Relaxed structures: I4/mcm TiSb2(110) on Fm-3m Cu(100)

3 cells of TiSb2(110) on 13 of Cu(100), with [1-1-1] along [01-3]; the film is strained by +4.0% and −2.8% in the plane and −0.1% along its normal. The learned potential PET-MAD placed the film on the substrate, for up to three pairs of terminations. DFT then relaxed up to 6 Å on each side of the interface, with the rest of the substrate held and the rest of the film rigid, and the same atoms of each slab alone.

The interface (91 Cu, 36 Sb and 18 Ti atoms), relaxed in r2SCAN+rVV10:
145
Lattice="2.5239 5.0479 0 -12.6197 7.5718 0 0 0 38.4" pbc="T T F"
Cu -2.524 2.523 6.792
Cu 0 2.523 6.792
Cu -7.572 5.047 6.792
Cu -5.048 5.047 6.792
Cu -2.524 5.047 6.792
Cu 0 5.047 6.792
Cu 2.524 5.047 6.792
Cu -10.096 7.571 6.792
Cu -7.572 7.571 6.792
Cu -5.048 7.571 6.792
Cu -2.524 7.571 6.792
Cu -10.096 10.095 6.792
Cu -7.572 10.095 6.792
Cu -1.263 1.261 8.51
Cu -3.787 3.784 8.51
Cu -1.263 3.784 8.51
Cu 1.261 3.784 8.51
Cu -8.834 6.308 8.51
Cu -6.311 6.308 8.51
Cu -3.787 6.308 8.51
Cu -1.263 6.308 8.51
Cu -11.358 8.832 8.51
Cu -8.834 8.832 8.51
Cu -6.311 8.832 8.51
Cu -3.787 8.832 8.51
Cu -8.834 11.356 8.51
Cu 0.001 0.001 10.288
Cu -2.523 2.525 10.288
Cu 0.001 2.525 10.288
Cu -7.571 5.049 10.288
Cu -5.047 5.049 10.288
Cu -2.523 5.049 10.288
Cu 0.001 5.049 10.288
Cu -10.095 7.573 10.288
Cu -7.571 7.573 10.288
Cu -5.047 7.573 10.288
Cu -2.523 7.573 10.288
Cu -10.095 10.097 10.288
Cu -7.571 10.097 10.288
Cu -1.262 1.262 12.042
Cu -6.31 3.786 12.042
Cu -3.786 3.786 12.042
Cu -1.262 3.786 12.042
Cu 1.262 3.786 12.042
Cu -8.834 6.31 12.042
Cu -6.31 6.31 12.042
Cu -3.786 6.31 12.042
Cu -1.262 6.31 12.042
Cu -11.358 8.834 12.042
Cu -8.834 8.834 12.042
Cu -6.31 8.834 12.042
Cu -8.834 11.358 12.042
Cu -2.513 2.534 13.825
Cu -0.002 2.517 13.823
Cu -7.591 5.065 13.809
Cu -5.053 5.062 13.793
Cu -2.519 5.056 13.82
Cu 0.008 5.053 13.836
Cu -10.1 7.549 13.79
Cu -7.556 7.544 13.799
Cu -5.071 7.566 13.796
Cu -2.51 7.575 13.806
Cu -10.111 10.096 13.813
Cu -7.551 10.106 13.796
Cu -10.097 12.612 13.82
Cu -8.812 8.793 15.418
Cu -6.331 3.806 15.453
Cu -1.257 1.253 15.613
Cu 1.283 3.744 15.605
Cu -3.784 3.821 15.592
Cu -1.236 3.806 15.596
Cu -6.341 6.318 15.642
Cu -3.843 6.318 15.559
Cu -1.271 6.366 15.592
Cu -11.361 8.791 15.602
Cu -6.322 8.834 15.602
Cu -8.778 11.358 15.581
Cu -8.824 6.29 15.673
Cu -2.831 7.72 17.236
Cu -9.762 9.905 17.196
Cu -7.399 4.755 17.344
Cu -2.5 5.112 17.34
Cu -7.794 7.858 17.339
Cu 0.033 2.475 17.408
Cu -2.434 2.61 17.353
Cu 2.448 5.009 17.391
Cu -0.03 5.054 17.396
Cu -4.926 5.061 17.462
Cu -10.256 7.55 17.528
Cu -5.257 7.477 17.566
Cu -7.338 10.184 17.666
Sb -1.546 6.894 19.137
Sb -7.292 6.337 19.215
Sb -10.826 10.729 19.197
Ti -5.796 4.064 19.832
Ti -9.038 8.533 19.813
Ti -2.917 4.453 19.892
Ti -11.925 8.136 19.908
Ti -6.143 8.854 19.884
Ti 0.166 5.063 20.118
Sb -7.766 11.03 20.568
Sb -4.509 6.639 20.667
Sb -1.104 2.528 20.805
Sb -4.259 3.469 22.275
Sb 1.775 4.391 22.336
Sb -7.289 4.87 22.282
Sb -1.47 5.69 22.327
Sb -7.559 7.756 22.276
Sb -10.58 9.13 22.279
Sb -7.806 10.952 23.64
Sb -1.113 2.519 23.699
Sb -4.511 6.705 23.657
Ti -2.794 4.623 24.595
Ti -12.049 7.988 24.595
Ti -6.159 8.829 24.595
Ti -5.739 4.201 24.652
Ti 0.151 5.043 24.652
Ti -9.104 8.408 24.652
Sb -7.421 6.304 25.559
Sb -1.532 7.145 25.559
Sb -10.786 10.51 25.559
Sb -0.944 1.098 26.981
Sb -1.282 3.933 26.983
Sb -4.309 5.305 26.981
Sb -10.537 7.298 26.983
Sb -4.648 8.14 26.983
Sb -7.675 9.511 26.981
Sb -7.424 6.303 28.453
Sb -1.534 7.144 28.453
Sb -10.789 10.509 28.453
Ti -5.739 4.205 29.256
Ti -2.791 4.614 29.343
Ti 0.15 5.047 29.256
Ti -12.046 7.979 29.343
Ti -9.104 8.412 29.256
Ti -6.157 8.82 29.343
Sb -1.086 2.522 30.403
Sb -4.451 6.729 30.403
Sb -7.816 10.935 30.403
Sb -4.263 3.603 31.665
Sb 1.626 4.444 31.665
Sb -7.226 4.803 31.666
Sb -1.337 5.645 31.666
Sb -7.628 7.81 31.665
Sb -10.591 9.01 31.666

The strained slab of I4/mcm TiSb2(110) alone (36 Sb and 18 Ti atoms), relaxed in r2SCAN+rVV10:
54
Lattice="2.5239 5.0479 0 -12.6197 7.5718 0 0 0 25.92" pbc="T T F"
Sb -7.413 6.303 6.483
Sb -1.524 7.144 6.483
Sb -10.778 10.51 6.483
Ti -5.732 4.199 7.542
Ti 0.158 5.04 7.542
Ti -9.097 8.405 7.542
Ti -2.789 4.622 7.707
Ti -12.043 7.987 7.707
Ti -6.154 8.829 7.707
Sb -1.108 2.517 8.289
Sb -4.473 6.724 8.29
Sb -7.838 10.931 8.29
Sb -4.228 3.498 9.905
Sb 1.662 4.34 9.905
Sb -7.239 4.902 9.905
Sb -1.35 5.743 9.905
Sb -7.593 7.705 9.905
Sb -10.605 9.109 9.905
Sb -1.107 2.518 11.303
Sb -4.472 6.724 11.303
Sb -7.837 10.931 11.303
Ti -2.79 4.622 12.21
Ti -12.044 7.987 12.21
Ti -6.155 8.828 12.21
Ti -5.734 4.2 12.267
Ti 0.155 5.042 12.267
Ti -9.099 8.407 12.267
Sb -7.417 6.303 13.174
Sb -1.527 7.144 13.174
Sb -10.782 10.509 13.174
Sb -0.94 1.097 14.596
Sb -1.278 3.932 14.598
Sb -4.305 5.304 14.596
Sb -10.532 7.297 14.598
Sb -4.643 8.139 14.598
Sb -7.67 9.511 14.596
Sb -7.419 6.302 16.068
Sb -1.53 7.143 16.068
Sb -10.784 10.508 16.068
Ti -5.735 4.205 16.871
Ti 0.155 5.046 16.871
Ti -9.1 8.411 16.871
Ti -2.787 4.613 16.958
Ti -12.041 7.978 16.958
Ti -6.152 8.819 16.958
Sb -1.081 2.521 18.018
Sb -4.446 6.728 18.018
Sb -7.812 10.934 18.018
Sb -4.258 3.602 19.28
Sb 1.631 4.443 19.28
Sb -7.222 4.803 19.281
Sb -1.333 5.644 19.281
Sb -7.624 7.808 19.28
Sb -10.587 9.009 19.281

The interface (91 Cu, 36 Sb and 18 Ti atoms), relaxed in r2SCAN+rVV10:
145
Lattice="2.5239 5.0479 0 -12.6197 7.5718 0 0 0 38.4" pbc="T T F"
Cu -2.524 2.523 6.597
Cu 0 2.523 6.597
Cu -7.572 5.047 6.597
Cu -5.048 5.047 6.597
Cu -2.524 5.047 6.597
Cu 0 5.047 6.597
Cu 2.524 5.047 6.597
Cu -10.096 7.571 6.597
Cu -7.572 7.571 6.597
Cu -5.048 7.571 6.597
Cu -2.524 7.571 6.597
Cu -10.096 10.095 6.597
Cu -7.572 10.095 6.597
Cu -1.263 1.261 8.315
Cu -3.787 3.784 8.315
Cu -1.263 3.784 8.315
Cu 1.261 3.784 8.315
Cu -8.834 6.308 8.315
Cu -6.311 6.308 8.315
Cu -3.787 6.308 8.315
Cu -1.263 6.308 8.315
Cu -11.358 8.832 8.315
Cu -8.834 8.832 8.315
Cu -6.311 8.832 8.315
Cu -3.787 8.832 8.315
Cu -8.834 11.356 8.315
Cu 0.001 0.001 10.092
Cu -2.523 2.525 10.092
Cu 0.001 2.525 10.092
Cu -7.571 5.049 10.092
Cu -5.047 5.049 10.092
Cu -2.523 5.049 10.092
Cu 0.001 5.049 10.092
Cu -10.095 7.573 10.092
Cu -7.571 7.573 10.092
Cu -5.047 7.573 10.092
Cu -2.523 7.573 10.092
Cu -10.095 10.097 10.092
Cu -7.571 10.097 10.092
Cu -1.262 1.262 11.846
Cu -6.31 3.786 11.846
Cu -3.786 3.786 11.846
Cu -1.262 3.786 11.846
Cu 1.262 3.786 11.846
Cu -8.834 6.31 11.846
Cu -6.31 6.31 11.846
Cu -3.786 6.31 11.846
Cu -1.262 6.31 11.846
Cu -11.358 8.834 11.846
Cu -8.834 8.834 11.846
Cu -6.31 8.834 11.846
Cu -8.834 11.358 11.846
Cu -2.523 2.508 13.603
Cu 0.008 2.517 13.591
Cu -5.048 5.049 13.619
Cu -2.518 5.034 13.613
Cu 0.003 5.038 13.628
Cu -7.585 5.06 13.6
Cu -12.615 7.574 13.628
Cu -10.095 7.586 13.636
Cu -7.593 7.59 13.623
Cu -5.065 7.574 13.615
Cu -2.53 7.564 13.581
Cu -10.088 10.103 13.619
Cu -7.577 10.12 13.626
Cu -3.789 8.819 15.344
Cu -1.245 1.275 15.376
Cu -3.789 3.729 15.366
Cu -1.257 3.737 15.372
Cu 1.264 3.757 15.398
Cu -6.362 6.315 15.366
Cu -3.766 6.311 15.363
Cu -1.288 6.321 15.387
Cu -11.366 8.869 15.429
Cu -8.841 8.871 15.42
Cu -6.325 8.88 15.385
Cu -8.83 11.396 15.418
Cu -8.832 6.336 15.452
Cu -5.057 5.011 16.991
Cu -0.074 4.989 17.044
Cu -5.027 7.57 17.009
Cu -2.498 2.473 17.144
Cu -2.562 5.041 17.103
Cu -0.09 0.056 17.157
Cu -7.568 5.049 17.248
Cu -7.547 7.6 17.211
Cu -10.107 7.652 17.215
Cu -10.095 10.164 17.223
Cu -7.53 10.168 17.207
Cu -2.53 7.514 17.332
Cu 0.091 2.528 17.364
Sb 0.707 5.874 19.248
Sb -8.751 8.883 19.238
Sb -2.329 3.802 19.343
Sb -8.993 11.843 19.271
Sb -5.493 4.824 19.415
Sb -5.701 7.707 19.394
Sb 0.747 2.551 20.33
Sb -2.529 6.845 20.349
Sb -8.472 5.811 20.568
Ti -0.833 4.708 21.535
Ti -10.167 7.977 21.548
Ti 2.086 5.073 21.589
Ti -3.844 4.24 21.668
Ti -7.247 8.381 21.664
Ti -4.296 8.8 21.653
Sb -2.101 2.159 22.474
Sb -5.55 6.297 22.526
Sb -8.916 10.505 22.471
Sb 0.651 3.962 23.911
Sb -2.4 5.342 23.93
Sb -8.646 7.296 23.946
Sb -11.685 8.705 23.917
Sb -2.707 8.145 23.955
Sb -5.828 9.525 23.963
Sb -2.158 2.114 25.363
Sb -5.524 6.32 25.363
Sb -8.889 10.527 25.363
Ti -3.84 4.22 26.266
Ti -0.895 4.639 26.323
Ti 2.049 5.061 26.266
Ti -10.15 8.005 26.323
Ti -7.205 8.426 26.266
Ti -4.261 8.846 26.323
Sb 0.79 2.536 27.251
Sb -8.465 5.901 27.251
Sb -2.576 6.743 27.251
Sb -2.312 3.52 28.61
Sb -5.365 4.921 28.605
Sb 0.524 5.762 28.605
Sb -5.678 7.726 28.61
Sb -8.73 9.128 28.605
Sb -9.043 11.933 28.61
Sb 0.787 2.541 30.289
Sb -8.468 5.906 30.289
Sb -2.579 6.747 30.289
Ti -0.89 4.649 30.833
Ti -10.145 8.014 30.833
Ti -4.256 8.855 30.833
Ti -3.833 4.223 30.9
Ti 2.056 5.065 30.9
Ti -7.198 8.43 30.9
Sb -2.15 2.122 31.89
Sb -5.515 6.328 31.89
Sb -8.88 10.535 31.89

The strained slab of I4/mcm TiSb2(110) alone (36 Sb and 18 Ti atoms), relaxed in r2SCAN+rVV10:
54
Lattice="2.5239 5.0479 0 -12.6197 7.5718 0 0 0 25.92" pbc="T T F"
Sb -2.521 3.615 6.6
Sb -5.392 4.766 6.587
Sb 0.509 5.615 6.588
Sb -5.906 7.814 6.599
Sb -8.762 8.988 6.589
Sb -9.245 12.027 6.6
Sb 0.957 2.6 7.987
Sb -8.279 5.974 7.983
Sb -2.395 6.814 7.985
Ti -0.881 4.592 8.933
Ti -10.137 7.956 8.936
Ti -4.247 8.794 8.933
Ti -3.857 4.281 9.06
Ti 2.032 5.12 9.06
Ti -7.225 8.488 9.062
Sb -2.21 2.131 9.843
Sb -5.579 6.336 9.843
Sb -8.944 10.543 9.844
Sb 0.614 3.963 11.335
Sb -2.431 5.346 11.335
Sb -8.64 7.328 11.335
Sb -2.751 8.169 11.334
Sb -11.687 8.71 11.336
Sb -5.796 9.551 11.335
Sb -2.181 2.128 12.75
Sb -5.547 6.335 12.75
Sb -8.912 10.541 12.75
Ti -3.863 4.234 13.653
Ti -0.918 4.654 13.71
Ti 2.026 5.075 13.653
Ti -10.173 8.019 13.71
Ti -7.228 8.441 13.653
Ti -4.284 8.861 13.71
Sb 0.767 2.55 14.638
Sb -8.488 5.916 14.638
Sb -2.599 6.757 14.638
Sb -2.335 3.534 15.997
Sb -5.388 4.935 15.992
Sb 0.501 5.777 15.992
Sb -5.701 7.74 15.997
Sb -8.753 9.142 15.992
Sb -9.066 11.947 15.997
Sb 0.764 2.555 17.676
Sb -8.491 5.921 17.676
Sb -2.602 6.762 17.676
Ti -0.913 4.663 18.22
Ti -10.168 8.028 18.22
Ti -4.279 8.87 18.22
Ti -3.856 4.238 18.287
Ti 2.033 5.079 18.287
Ti -7.221 8.444 18.287
Sb -2.172 2.136 19.276
Sb -5.538 6.343 19.276
Sb -8.903 10.549 19.276
